Relaxed structures from a DFT study of an O vacancy in amorphous Ga-Zn oxide (Ga:Zn = 5:1)

They can include metastable forms and reference structures, such as a clean host or a free molecule. Learned potentials proposed many of the starting structures, and made any amorphous part.

A periodic cell (Ga60O101Zn12, charge +2), relaxed in r2SCAN:
173
Lattice="12.7669 0 0 0 12.7669 0 0 0 12.7669" pbc="T T T"
O 7.658 0.443 0.139
O 11.151 3.851 0.093
O 0.919 5.266 0.058
Ga 3.745 7.103 0.158
O 5.322 11.542 0.194
Ga 11.91 1.308 0.251
O 0.79 2.148 0.254
O 12.034 9.24 0.252
Ga 5.891 9.814 0.4
Ga 1.228 8.987 0.531
O 12.399 12.313 0.538
Ga 7.26 2.24 0.598
Ga 1.377 11.742 0.613
Zn 11.003 10.897 0.797
O 10.637 6.494 0.881
O 6.033 3.962 1.003
O 4.608 8.62 1.007
O 7.635 9.792 1.107
O 2.98 3.123 1.168
O 8.133 6.048 1.32
Zn 8.306 11.79 1.339
O 2.522 0.179 1.375
O 3.075 6.109 1.572
Zn 4.452 12.58 1.575
Ga 11.496 7.987 1.7
Ga 1.818 1.812 1.808
O 0.594 7.672 1.762
O 11.36 1.873 1.936
Ga 4.652 3.082 1.887
Ga 11.33 3.725 1.931
Ga 1.171 5.916 1.88
O 1.648 10.333 1.857
O 10.177 9.308 2.212
O 5.314 1.42 2.261
O 8.05 2.08 2.341
Ga 6.743 5.278 2.251
O 0.2 4.317 2.404
O 10.128 11.888 2.487
Ga 9.668 6.15 2.6
Ga 8.202 8.892 2.689
O 9.859 4.327 2.812
O 5.395 6.443 2.818
Ga 4.864 8.219 2.807
O 7.203 12.082 2.991
O 4.391 11.371 3.125
Ga 10.655 0.765 3.157
Ga 6.84 1.068 3.321
Ga 3.703 5.636 3.336
O 11.3 6.952 3.297
O 6.35 9.136 3.331
Ga 2.742 10.565 3.349
O 4.356 3.895 3.53
O 1.513 2.105 3.577
O 8.529 7.262 3.592
O 7.08 4.183 3.697
O 1.799 5.594 3.701
O 3.394 8.838 3.768
Ga 10.291 10.515 3.788
Ga 6.047 10.896 3.772
Ga 8.747 3.23 3.887
Ga 0.801 3.896 4.191
O 12.006 0.342 4.393
O 9.602 1.533 4.444
O 8.715 9.693 4.428
O 1.868 11.768 4.62
Ga 1.001 0.744 4.749
O 11.74 9.72 4.68
Ga 11.868 7.814 4.779
O 11.971 3.39 4.874
Ga 5.626 3.484 4.872
O 6.497 1.749 5.013
O 3.822 6.39 5.079
Ga 8.754 7.982 5.401
O 9.169 4.034 5.524
O 6.564 11.042 5.522
O 10.035 11.629 5.496
Ga 1.998 6.165 5.625
O 0.568 7.334 5.691
Zn 3.756 8.409 5.687
Ga 10.748 0.608 5.845
O 1.755 4.325 5.837
O 10.465 7.472 5.971
O 4.314 2.522 6.121
Ga 10.811 3.62 6.207
O 3.826 10.307 6.168
Ga 8.372 11.023 6.198
O 6.19 4.486 6.295
Zn 5.365 6.166 6.319
O 7.518 6.998 6.346
Ga 11.864 10.667 6.309
Ga 2.225 11.117 6.347
O 1.371 1.545 6.376
Zn 8.059 5.087 6.612
Ga 2.612 2.934 6.699
Ga 5.748 1.479 6.77
O 0.839 9.974 6.773
Ga 5.355 10.985 6.876
O 12.174 12.421 6.917
O 10.578 1.924 7.145
O 5.119 7.949 7.066
O 8.457 9.307 7.056
O 2.577 7.481 7.153
O 10.941 4.906 7.543
O 8.03 12.304 7.459
O 5.083 12.685 7.52
Ga 11.021 6.75 7.589
Ga 0.962 8.299 7.608
Ga 6.85 8.363 7.627
O 2.435 12.351 7.673
O 10.964 10.172 7.822
Ga 0.809 0.391 7.938
O 6.545 2.3 8.169
O 4.65 5.589 8.332
O 6.127 10.105 8.288
Zn 6.091 4.193 8.402
O 12.531 7.228 8.382
O 2.596 3.472 8.451
Ga 3.849 7.28 8.539
O 8.009 4.751 8.59
O 9.727 7.358 8.823
Ga 9.616 9.25 8.75
Ga 11.017 1.479 8.927
Ga 3.845 12.568 8.918
O 0.069 1.672 9.013
Zn 8.127 2.22 9.132
Ga 7.558 11.798 9.123
O 7.065 7.516 9.237
Ga 11.649 11.107 9.324
Zn 10.989 4.455 9.358
O 0.597 11.671 9.437
O 1.488 8.839 9.482
Zn 1.131 3.149 9.645
Ga 3.52 4.671 9.561
Ga 8.402 6.232 9.573
O 9.92 2.771 9.741
O 3.565 10.906 9.707
O 10.637 12.613 9.714
O 2.585 6.259 9.759
O 8.493 10.325 9.759
O 4.539 8.289 9.925
O 3.435 1.085 10.037
Ga 5.217 10.045 9.971
O 8.052 0.537 10.222
O 11.021 9.659 10.229
Ga 1.822 10.504 10.188
O 5.974 11.816 10.222
O 5.178 3.877 10.301
O 12.542 4.227 10.435
Ga 1.354 7.322 10.561
Ga 6.036 7.448 10.819
Ga 4.304 2.349 10.927
O 2.73 3.508 11.065
O 10.014 5.258 11.075
Ga 9.482 0.027 11.268
O 7.537 6.17 11.289
O 12.404 7.026 11.255
O 6.363 9.255 11.448
Ga 11.24 8.421 11.484
Zn 8.47 9.736 11.643
Ga 9.789 3.287 11.656
Ga 6.211 -0.001 11.796
Zn 6.306 4.643 11.806
O 9.464 8.089 11.836
Ga 12.005 5.271 11.893
O 5.035 6.327 11.928
O 10.401 1.454 12.018
O 1.618 10.517 12.034
O 8.005 3.324 12.076
O 5.459 1.664 12.181
O 2.236 7.874 12.18
O 9.489 11.32 12.387
Ga 9.065 6.374 12.453
Ga 1.78 3.703 12.584

A periodic cell (Ga60O101Zn12, charge +2), relaxed in HSE06:
173
Lattice="12.7669 0 0 0 12.7669 0 0 0 12.7669" pbc="T T T"
O 7.645 0.451 0.149
O 11.156 3.852 0.091
O 0.921 5.243 0.058
Ga 3.759 7.108 0.171
O 12.037 9.228 0.249
O 5.331 11.538 0.207
Ga 11.913 1.3 0.263
O 0.789 2.142 0.269
Ga 5.901 9.813 0.402
Ga 1.225 8.981 0.538
Ga 7.271 2.245 0.601
Ga 1.374 11.732 0.62
O 12.402 12.308 0.553
Zn 11 10.889 0.81
O 10.62 6.507 0.896
O 6.036 3.956 1.002
O 4.626 8.617 1.015
O 7.643 9.796 1.105
O 2.984 3.11 1.169
O 8.13 6.029 1.312
Zn 8.303 11.803 1.347
O 2.519 0.17 1.371
O 3.078 6.109 1.572
Zn 4.451 12.575 1.586
Ga 11.494 7.988 1.702
Ga 1.826 1.8 1.809
O 0.59 7.66 1.754
O 11.344 1.876 1.931
Ga 4.656 3.082 1.884
Ga 11.33 3.727 1.923
Ga 1.173 5.909 1.874
O 1.657 10.324 1.859
Ga 6.743 5.275 2.249
O 10.194 9.327 2.216
O 5.308 1.423 2.262
O 8.04 2.089 2.346
O 0.189 4.325 2.411
O 10.124 11.896 2.503
Ga 9.668 6.154 2.592
Ga 8.214 8.908 2.687
O 9.869 4.335 2.815
O 5.395 6.444 2.816
Ga 4.881 8.222 2.813
O 7.192 12.096 2.997
O 4.392 11.375 3.139
Ga 10.656 0.772 3.16
Ga 6.831 1.079 3.32
Ga 3.702 5.637 3.333
O 11.292 6.972 3.302
O 6.358 9.153 3.318
Ga 2.75 10.562 3.351
O 4.371 3.904 3.521
O 1.502 2.095 3.571
O 8.534 7.276 3.572
O 7.086 4.184 3.694
O 1.804 5.581 3.69
O 3.415 8.846 3.771
Ga 10.29 10.526 3.801
Ga 6.051 10.903 3.778
Ga 8.756 3.24 3.885
Ga 0.795 3.889 4.186
O 12.005 0.349 4.391
O 9.609 1.545 4.442
O 8.721 9.691 4.423
O 1.867 11.76 4.621
O 11.731 9.728 4.698
Ga 1 0.739 4.751
Ga 11.868 7.821 4.784
O 11.981 3.388 4.894
Ga 5.63 3.486 4.867
O 6.476 1.75 5.011
O 3.807 6.395 5.073
Ga 8.755 7.988 5.387
O 9.172 4.034 5.524
O 6.568 11.04 5.526
O 10.019 11.639 5.502
Ga 1.989 6.161 5.607
O 0.576 7.336 5.675
Zn 3.75 8.414 5.697
Ga 10.749 0.608 5.839
O 1.756 4.324 5.822
O 10.46 7.476 5.965
O 4.309 2.538 6.123
Ga 10.808 3.619 6.209
O 3.829 10.314 6.175
Ga 8.37 11.032 6.217
O 6.182 4.497 6.282
Zn 5.338 6.163 6.325
O 7.521 7.016 6.333
Ga 11.871 10.661 6.323
Ga 2.224 11.109 6.344
O 1.39 1.532 6.373
Zn 8.048 5.096 6.593
Ga 2.606 2.941 6.694
Ga 5.728 1.492 6.772
O 0.842 9.966 6.777
Ga 5.358 10.998 6.875
O 12.186 12.416 6.897
O 10.588 1.916 7.143
O 5.119 7.949 7.066
O 8.454 9.315 7.058
O 2.577 7.479 7.159
O 10.943 4.909 7.539
O 8.011 12.295 7.483
O 5.064 12.693 7.511
Ga 11.01 6.749 7.578
Ga 0.969 8.295 7.616
Ga 6.848 8.368 7.617
O 2.42 12.331 7.677
O 10.954 10.193 7.83
Ga 0.805 0.384 7.928
O 6.548 2.307 8.156
O 4.645 5.59 8.33
O 6.116 10.111 8.287
O 2.583 3.489 8.441
Zn 6.099 4.198 8.397
O 12.509 7.252 8.362
Ga 3.852 7.279 8.54
O 8.006 4.78 8.573
Ga 9.619 9.249 8.746
O 9.719 7.36 8.813
Ga 11.021 1.478 8.927
Ga 3.828 12.562 8.909
O 0.069 1.657 9.006
Zn 8.114 2.167 9.138
Ga 7.556 11.775 9.142
O 7.051 7.532 9.232
Ga 11.646 11.101 9.338
Zn 10.957 4.454 9.357
O 0.592 11.656 9.44
O 1.492 8.833 9.494
Zn 1.127 3.138 9.64
Ga 3.515 4.669 9.552
Ga 8.379 6.255 9.553
O 9.91 2.757 9.739
O 3.563 10.914 9.723
O 10.646 12.614 9.715
O 2.595 6.259 9.769
O 8.5 10.31 9.764
O 4.54 8.293 9.92
O 3.442 1.097 10.005
Ga 5.213 10.046 9.97
O 8.06 0.512 10.236
O 11.028 9.644 10.226
Ga 1.82 10.5 10.194
O 5.981 11.806 10.238
O 5.163 3.882 10.299
O 12.528 4.213 10.415
Ga 1.377 7.325 10.581
Ga 6.035 7.46 10.82
Ga 4.299 2.348 10.916
O 2.721 3.494 11.063
O 10.027 5.248 11.089
Ga 9.501 0.026 11.268
O 7.544 6.175 11.273
O 12.422 7.016 11.255
Ga 11.251 8.406 11.48
O 6.357 9.256 11.451
Ga 9.797 3.284 11.656
Zn 8.489 9.731 11.65
Zn 6.308 4.65 11.802
O 9.478 8.079 11.833
Ga 6.205 12.764 11.807
Ga 12.019 5.252 11.871
O 5.048 6.344 11.937
O 10.419 1.453 12.012
O 1.613 10.514 12.039
O 8.017 3.32 12.081
O 5.452 1.661 12.162
O 2.248 7.875 12.197
Ga 9.068 6.368 12.448
O 9.495 11.329 12.391
Ga 1.786 3.686 12.588

A periodic cell (Ga60O101Zn12, charge +2), relaxed in r2SCAN:
173
Lattice="12.7669 0 0 0 12.7669 0 0 0 12.7669" pbc="T T T"
O 0.701 2.198 0.11
Ga 3.671 7.117 0.118
O 5.503 11.475 0.15
O 7.586 0.561 0.308
Ga 11.86 1.282 0.271
O 11.944 9.283 0.291
Ga 5.922 9.737 0.358
Ga 1.144 9.032 0.537
Ga 1.349 11.776 0.597
O 12.358 12.317 0.594
Ga 7.518 2.312 0.84
O 10.53 6.58 0.935
Zn 10.925 10.942 0.857
O 3.145 3.119 1.036
O 4.684 8.492 0.96
O 6.158 3.827 1.11
O 7.645 9.741 1.098
O 2.519 0.239 1.226
Zn 4.501 12.677 1.341
O 8.049 6.074 1.413
Zn 8.226 11.801 1.35
O 3.062 6.137 1.528
Ga 1.893 1.948 1.585
O 0.552 7.694 1.748
Ga 11.221 3.777 1.827
Ga 1.134 5.909 1.761
Ga 11.459 8.022 1.752
O 1.631 10.362 1.829
O 11.22 1.926 1.889
Ga 4.683 2.969 1.932
O 0.084 4.364 2.312
O 10.143 9.346 2.28
O 5.348 1.346 2.417
Ga 6.751 5.185 2.375
O 10.065 11.939 2.513
O 8.174 2.037 2.551
Ga 9.639 6.178 2.65
Ga 8.18 8.9 2.716
O 9.798 4.352 2.82
Ga 4.852 8.16 2.789
O 5.396 6.378 2.889
O 4.377 11.382 2.955
O 7.256 12.04 3.093
Ga 10.565 0.842 3.171
Ga 3.662 5.547 3.259
O 11.274 6.966 3.34
O 6.318 9.119 3.32
Ga 2.757 10.579 3.296
Ga 6.869 1.026 3.429
O 1.426 2.097 3.385
O 4.368 3.836 3.565
O 1.766 5.567 3.572
O 8.533 7.293 3.655
O 3.41 8.852 3.737
Ga 5.968 10.893 3.709
O 7.082 4.11 3.829
Ga 10.238 10.586 3.826
Ga 8.796 3.277 4.041
Ga 0.664 3.844 4.037
O 11.954 0.303 4.332
O 8.675 9.712 4.479
Ga 0.964 0.736 4.588
O 9.586 1.541 4.567
O 1.858 11.751 4.58
O 11.655 9.72 4.719
O 11.866 3.276 4.763
Ga 11.822 7.816 4.826
Ga 5.489 3.361 5.034
O 3.768 6.37 4.987
O 6.437 1.642 5.156
Ga 8.795 7.999 5.446
Ga 1.925 6.144 5.458
O 6.448 11.026 5.499
O 9.922 11.666 5.541
O 0.594 7.406 5.642
O 9.239 4.107 5.662
O 1.519 4.353 5.676
Zn 3.679 8.347 5.677
Ga 10.765 0.605 5.85
Zn 5.585 6.325 5.812
O 10.479 7.428 6.079
Ga 8.265 10.98 6.107
O 1.301 1.496 6.25
O 3.728 10.222 6.181
Ga 10.92 3.614 6.257
O 6.141 4.582 6.267
O 7.486 7.019 6.284
Ga 11.856 10.605 6.342
Ga 2.168 11.122 6.328
O 4.182 2.88 6.401
Ga 2.371 3.016 6.612
Zn 7.989 5.092 6.699
O 0.82 9.924 6.794
Ga 6.464 0.972 6.93
Ga 5.238 10.928 6.863
O 12.137 12.364 6.862
O 5.102 7.782 7.034
O 2.559 7.361 7.13
O 8.397 9.32 7.066
O 10.635 1.919 7.161
O 7.752 12.372 7.405
O 5.012 12.661 7.455
O 11.407 4.767 7.592
Ga 0.981 8.225 7.604
Ga 11.027 6.561 7.676
Ga 6.8 8.297 7.655
O 2.4 12.343 7.674
Ga 0.745 0.355 7.849
O 10.926 10.148 7.837
Zn 5.26 3.807 7.894
O 6.593 2.333 8.116
O 1.974 3.751 8.242
O 12.714 6.887 8.317
O 6.037 10.036 8.256
Ga 3.85 7.063 8.436
Zn 0.45 4.897 8.649
O 8.169 4.865 8.601
Ga 9.562 9.233 8.732
O 4.657 5.429 8.756
O 9.827 7.37 8.85
Zn 8.162 2.976 8.886
O 0.1 1.607 9.032
Ga 11.025 1.634 8.975
Ga 3.871 12.551 8.951
Ga 7.381 11.761 9.15
O 7.187 7.504 9.256
Ga 11.526 11.177 9.315
O 0.489 11.678 9.396
O 1.334 8.838 9.453
Zn 1.762 2.434 9.567
O 10.511 12.694 9.63
Ga 8.564 6.22 9.732
O 8.399 10.33 9.692
O 3.426 10.88 9.701
O 3.341 1.264 9.849
O 9.827 2.768 9.761
O 2.412 6.182 9.816
O 4.499 8.189 9.783
Ga 5.071 9.985 9.934
O 5.694 11.857 10.079
Ga 1.68 10.507 10.153
O 10.884 9.766 10.27
Ga 3.807 5.013 10.38
O 7.818 0.286 10.472
O 12.698 4.27 10.526
Ga 1.304 7.376 10.606
O 5.194 3.691 10.688
Ga 5.991 7.372 10.704
O 2.669 3.521 11.072
O 9.848 5.43 11.141
Ga 9.465 0.046 11.238
Ga 4.143 2.275 11.206
O 12.284 7.164 11.162
O 7.38 6.177 11.385
O 6.253 9.197 11.365
Ga 9.829 3.322 11.534
Ga 11.128 8.529 11.523
Zn 8.427 9.801 11.598
Ga 6.309 0.013 11.737
Ga 11.77 5.444 11.718
O 4.71 6.218 11.671
O 9.352 8.129 11.824
Zn 6.497 4.463 11.868
O 10.405 1.456 11.975
Ga 1.078 3.799 11.969
O 1.484 10.543 12.001
O 8.123 3.335 12.214
O 2.192 7.964 12.176
O 5.067 1.259 12.335
O 9.425 11.359 12.404
Ga 8.937 6.452 12.554
O 0.758 5.412 12.741
O 11.117 3.937 12.754

A periodic cell (Ga60O101Zn12, charge +2), relaxed in HSE06:
173
Lattice="12.7669 0 0 0 12.7669 0 0 0 12.7669" pbc="T T T"
O 0.696 2.202 0.12
Ga 3.679 7.129 0.123
O 5.522 11.472 0.157
O 7.578 0.573 0.308
Ga 11.861 1.28 0.278
O 11.942 9.277 0.291
Ga 5.935 9.734 0.353
Ga 1.137 9.031 0.544
Ga 1.345 11.769 0.598
O 12.36 12.319 0.6
Ga 7.523 2.317 0.845
O 10.519 6.595 0.946
Zn 10.923 10.943 0.868
O 3.143 3.112 1.05
O 4.697 8.496 0.962
O 6.162 3.821 1.115
O 7.651 9.742 1.098
O 2.514 0.235 1.212
Zn 4.499 12.673 1.338
O 8.052 6.056 1.409
Zn 8.218 11.813 1.353
O 3.066 6.145 1.525
Ga 1.896 1.939 1.583
O 0.544 7.691 1.746
Ga 11.222 3.779 1.826
Ga 1.136 5.912 1.761
Ga 11.455 8.027 1.757
O 1.635 10.36 1.829
O 11.21 1.929 1.886
Ga 4.685 2.971 1.931
O 0.073 4.375 2.324
O 10.154 9.363 2.289
O 5.343 1.35 2.415
Ga 6.751 5.184 2.376
O 10.065 11.945 2.527
O 8.161 2.046 2.558
Ga 9.639 6.182 2.647
Ga 8.19 8.916 2.718
O 9.81 4.359 2.827
Ga 4.864 8.167 2.788
O 5.399 6.385 2.885
O 4.374 11.387 2.964
O 7.244 12.052 3.094
Ga 10.574 0.844 3.175
Ga 3.665 5.552 3.25
O 11.266 6.987 3.345
O 6.324 9.134 3.31
Ga 2.761 10.578 3.296
Ga 6.858 1.035 3.429
O 1.417 2.083 3.379
O 4.386 3.849 3.557
O 1.775 5.562 3.556
O 8.538 7.308 3.64
O 3.427 8.863 3.737
Ga 5.967 10.9 3.709
O 7.09 4.117 3.829
Ga 10.237 10.597 3.842
Ga 8.8 3.284 4.039
Ga 0.661 3.831 4.031
O 11.955 0.306 4.334
O 8.678 9.713 4.481
Ga 0.965 0.727 4.59
O 9.597 1.552 4.561
O 1.857 11.742 4.583
O 11.647 9.726 4.74
O 11.878 3.272 4.783
Ga 11.826 7.822 4.83
Ga 5.483 3.358 5.033
O 3.761 6.381 4.974
O 6.423 1.64 5.157
Ga 1.922 6.14 5.431
Ga 8.796 8.002 5.436
O 6.447 11.028 5.497
O 9.901 11.68 5.539
O 1.536 4.349 5.648
O 0.602 7.402 5.631
O 9.236 4.097 5.665
Zn 3.675 8.349 5.685
Ga 10.763 0.603 5.845
Zn 5.586 6.33 5.795
O 10.478 7.434 6.075
Ga 8.258 10.982 6.113
O 1.318 1.482 6.247
O 3.731 10.225 6.186
Ga 10.914 3.608 6.258
O 6.131 4.587 6.254
O 7.489 7.028 6.272
Ga 2.169 11.113 6.329
O 4.173 2.884 6.392
Ga 11.869 10.596 6.36
Ga 2.364 3.015 6.602
Zn 7.981 5.096 6.688
O 0.826 9.911 6.801
O 12.145 12.358 6.845
Ga 6.452 0.972 6.933
Ga 5.242 10.932 6.861
O 5.107 7.77 7.029
O 2.565 7.358 7.136
O 8.391 9.322 7.063
O 10.641 1.909 7.164
O 7.727 12.364 7.412
O 5.004 12.659 7.458
O 11.399 4.775 7.579
Ga 0.996 8.216 7.617
Ga 11.022 6.566 7.668
Ga 6.799 8.292 7.651
O 2.388 12.326 7.679
Ga 0.74 0.347 7.842
O 10.912 10.17 7.844
Zn 5.253 3.807 7.876
O 6.599 2.338 8.104
O 1.942 3.742 8.224
O 6.029 10.028 8.248
O 12.706 6.891 8.303
Ga 3.859 7.054 8.432
Zn 0.428 4.893 8.645
O 8.189 4.873 8.591
Ga 9.559 9.232 8.725
O 4.64 5.414 8.76
O 9.822 7.371 8.841
Zn 8.169 2.99 8.877
Ga 3.86 12.546 8.949
O 0.099 1.585 9.034
Ga 11.026 1.624 8.976
Ga 7.378 11.753 9.157
O 7.185 7.496 9.25
Ga 11.517 11.173 9.332
O 0.48 11.659 9.397
O 1.34 8.832 9.463
Zn 1.76 2.438 9.56
O 10.514 12.692 9.647
Ga 8.565 6.223 9.73
O 8.398 10.322 9.686
O 3.425 10.884 9.715
O 3.346 1.27 9.833
O 9.828 2.753 9.769
O 2.418 6.182 9.836
O 4.507 8.185 9.769
Ga 5.069 9.981 9.927
O 5.697 11.845 10.077
Ga 1.679 10.503 10.158
O 10.881 9.751 10.268
Ga 3.811 5.019 10.394
O 7.815 0.266 10.485
O 12.702 4.264 10.533
Ga 1.317 7.378 10.621
O 5.187 3.7 10.712
Ga 5.995 7.377 10.701
O 2.666 3.514 11.072
O 9.853 5.435 11.144
Ga 9.463 0.054 11.248
Ga 4.143 2.273 11.192
O 12.295 7.158 11.167
O 7.386 6.18 11.379
O 6.241 9.194 11.361
Ga 9.832 3.319 11.537
Ga 11.135 8.518 11.523
Zn 8.454 9.803 11.593
Ga 6.305 0.009 11.739
Ga 11.774 5.438 11.711
O 4.712 6.237 11.67
O 9.36 8.124 11.826
Zn 6.508 4.465 11.874
O 10.411 1.456 11.98
Ga 1.082 3.796 11.974
O 1.478 10.54 12.004
O 8.131 3.336 12.221
O 2.194 7.968 12.191
O 5.051 1.244 12.314
O 9.43 11.367 12.408
Ga 8.94 6.451 12.555
O 0.752 5.4 12.749
O 11.11 3.945 12.756

A periodic cell (Ga60O101Zn12, charge +2), relaxed in r2SCAN:
173
Lattice="12.7669 0 0 0 12.7669 0 0 0 12.7669" pbc="T T T"
O 11.121 3.821 0.068
O 0.876 5.237 0.113
O 5.41 11.578 0.127
Ga 3.744 7.094 0.166
O 7.659 0.501 0.263
Ga 11.878 1.306 0.272
O 0.763 2.145 0.264
O 12.019 9.23 0.274
Ga 5.88 9.836 0.387
Ga 1.215 8.971 0.549
Ga 1.357 11.732 0.633
O 12.382 12.314 0.581
Ga 7.271 2.278 0.662
Zn 10.995 10.884 0.833
O 10.631 6.468 0.905
O 6.016 3.963 1.024
O 4.609 8.628 1.004
O 7.608 9.781 1.129
O 2.949 3.125 1.174
O 8.121 6.057 1.335
O 2.528 0.17 1.359
Zn 8.283 11.788 1.367
Zn 4.48 12.575 1.488
O 3.058 6.112 1.581
Ga 11.483 7.975 1.712
Ga 1.81 1.795 1.803
O 0.58 7.663 1.784
O 11.309 1.882 1.948
Ga 4.623 3.086 1.883
Ga 11.266 3.734 1.899
Ga 1.146 5.901 1.909
O 1.644 10.324 1.87
O 5.286 1.42 2.239
O 10.168 9.305 2.235
Ga 6.72 5.296 2.254
O 8.031 2.11 2.428
O 0.092 4.349 2.484
O 10.111 11.889 2.512
Ga 9.647 6.155 2.615
Ga 8.185 8.898 2.701
O 5.375 6.458 2.825
Ga 4.866 8.237 2.806
O 9.852 4.338 2.88
O 7.202 12.087 3.028
O 4.402 11.367 3.078
Ga 10.638 0.763 3.175
Ga 6.784 1.063 3.316
Ga 3.685 5.645 3.341
O 11.277 6.958 3.318
O 6.342 9.139 3.383
Ga 2.754 10.565 3.351
O 4.353 3.909 3.521
O 1.472 2.098 3.57
O 8.516 7.276 3.604
O 7.078 4.245 3.729
O 1.786 5.564 3.704
O 3.391 8.832 3.77
Ga 10.285 10.518 3.8
Ga 6.038 10.905 3.79
Ga 8.714 3.226 3.904
Ga 0.716 3.857 4.216
O 12.016 0.299 4.376
O 8.703 9.712 4.445
O 9.613 1.517 4.499
O 1.883 11.762 4.632
Ga 1.008 0.723 4.747
O 11.727 9.733 4.704
Ga 11.852 7.83 4.788
Ga 5.627 3.531 4.858
O 6.419 1.755 4.992
O 11.951 3.214 5.001
O 3.787 6.359 5.109
Ga 8.743 8.003 5.4
O 10.023 11.639 5.52
O 9.079 3.939 5.602
Ga 1.955 6.155 5.614
O 6.567 11.108 5.55
O 0.558 7.353 5.686
Zn 3.745 8.376 5.688
Ga 10.802 0.597 5.84
O 1.637 4.331 5.856
O 10.447 7.476 5.978
O 4.208 2.572 6.067
O 3.812 10.288 6.136
Ga 10.746 3.618 6.239
Ga 8.372 11.026 6.192
O 6.157 4.462 6.334
O 7.502 7.039 6.334
Ga 11.858 10.667 6.337
O 1.364 1.512 6.383
Zn 5.261 6.099 6.438
Ga 2.221 11.114 6.372
Zn 8.003 5.15 6.587
Ga 5.548 1.49 6.702
Ga 2.528 2.953 6.703
O 0.824 9.977 6.802
Ga 5.316 10.971 6.867
O 12.167 12.439 6.922
O 5.097 7.95 7.085
O 8.433 9.341 7.071
O 10.312 1.811 7.248
O 2.558 7.474 7.169
O 10.959 4.892 7.542
O 8.098 12.323 7.546
O 5.026 12.674 7.484
Ga 11.003 6.741 7.589
Ga 0.947 8.29 7.627
Ga 6.832 8.352 7.627
Zn 8.387 1.537 7.691
O 2.434 12.318 7.719
O 10.932 10.195 7.841
O 6.673 2.187 7.949
Ga 0.819 0.372 7.966
O 6.117 10.13 8.293
O 2.576 3.511 8.441
O 4.691 5.603 8.38
O 12.52 7.198 8.374
Zn 6.256 4.042 8.491
O 8.031 4.845 8.531
Ga 3.819 7.265 8.563
O 9.73 7.37 8.822
Ga 9.593 9.244 8.759
O 0.05 1.701 8.969
Ga 3.9 12.514 9
Ga 11.011 1.497 9.079
Ga 7.438 11.698 9.166
O 7.077 7.563 9.257
Zn 11.022 4.462 9.377
Ga 11.594 11.116 9.355
O 1.431 8.819 9.504
O 0.537 11.688 9.465
Zn 1.132 3.169 9.643
Ga 3.553 4.662 9.555
Ga 8.403 6.257 9.58
O 3.476 10.84 9.701
O 10.561 12.606 9.749
O 10.012 2.831 9.792
O 2.58 6.24 9.776
O 8.45 10.276 9.774
O 4.519 8.269 9.941
O 3.388 1.131 9.957
Ga 5.143 10.024 9.986
O 5.745 11.867 10.119
O 5.21 3.819 10.249
Ga 1.746 10.489 10.201
O 10.988 9.658 10.251
O 7.884 0.275 10.437
O 12.604 4.291 10.446
Ga 1.343 7.296 10.581
Ga 6.029 7.44 10.823
Ga 4.295 2.317 10.923
O 2.76 3.519 11.079
O 10.017 5.298 11.086
O 7.524 6.168 11.286
O 12.398 7.03 11.287
Ga 9.443 12.752 11.331
O 6.337 9.269 11.436
Ga 11.225 8.417 11.502
Ga 9.747 3.261 11.608
Ga 6.345 0.061 11.701
Zn 8.46 9.716 11.667
Zn 6.324 4.609 11.79
Ga 11.972 5.273 11.909
O 5.029 6.308 11.931
O 9.455 8.08 11.873
O 10.371 1.417 12.037
O 1.574 10.507 12.049
O 5.46 1.653 12.158
O 8.02 3.398 12.189
O 2.229 7.863 12.194
O 9.469 11.28 12.446
Ga 9.054 6.352 12.46
Ga 1.76 3.698 12.571
